Trigonal NaTiPoTe from first principles

NaTiPoTe was built from NaLuPo2 (R-3m; itself a constructed crystal) by making a 2 + 2 superlattice of Po and Te (0001) planes ({111} on the underlying cubic axes), then replacing Lu by Ti.

How was it computed?
We optimised the atoms and lattice with plane-wave PBEsol in our DFT code, keeping the symmetry. We then ran r2SCAN+SOC (VASP) on the result.

Computing times, on virtual CPUs of a shared AMD EPYC server
Method | k-points | One run
PBEsol (our DFT code) | 10×10×10 | 76 s on 12 CPUs
r2SCAN+SOC (VASP) | 10×10×10 | not given
HSE06 (our DFT code) | 5×5×5 | 5.6 min on 16 CPUs
One run is the wall time to compute the 8-atom cell from scratch, at fixed geometry with those k-points, plus any analysis of its bands, orbitals and charges, which differs between methods.

Spin-orbit coupling splits the 6p bands of Po by 2 eV or more, so the gaps, masses and densities of states of a method without it are rough. The density of states is a broadened average over interpolated bands, and can be 20% or more from the value at the Fermi level itself. Bulk NaTiPoTe was computed with parallel spins. At its relaxed geometry under PBEsol, one antiparallel start ends about 35 meV per magnetic atom higher, and no other order was tried.

Where are the atoms?
The crystal is trigonal (R-3m). Its primitive cell in POSCAR format:
NaTiPoTe
1.0
3.9876 0 0
-1.9938 3.4533 0
1.9938 1.1511 15.5694
Na Ti Te Po
2 2 2 2
Direct
0 0 0
0 0.5 0.5
0.4938 0.2469 0.2594
0.5062 0.7531 0.7406
0.7595 0.8797 0.3608
0.2405 0.1203 0.6392
0.7648 0.3824 0.8528
0.2352 0.6176 0.1472

What does the calculation predict?
Property | Method and value
Formation energy (eV/atom) | PBEsol gives −0.643
Spin moment per atom (μB) | PBEsol gives 0.22, r2SCAN+SOC gives 0.26
Volume per atom (Å³) | PBEsol gives 26.80
Density of states at E_F (states/eV per atom) | PBEsol gives 0.55, r2SCAN+SOC gives 0.49

It has no band gap in PBEsol, and the states at the Fermi level are mainly Ti d.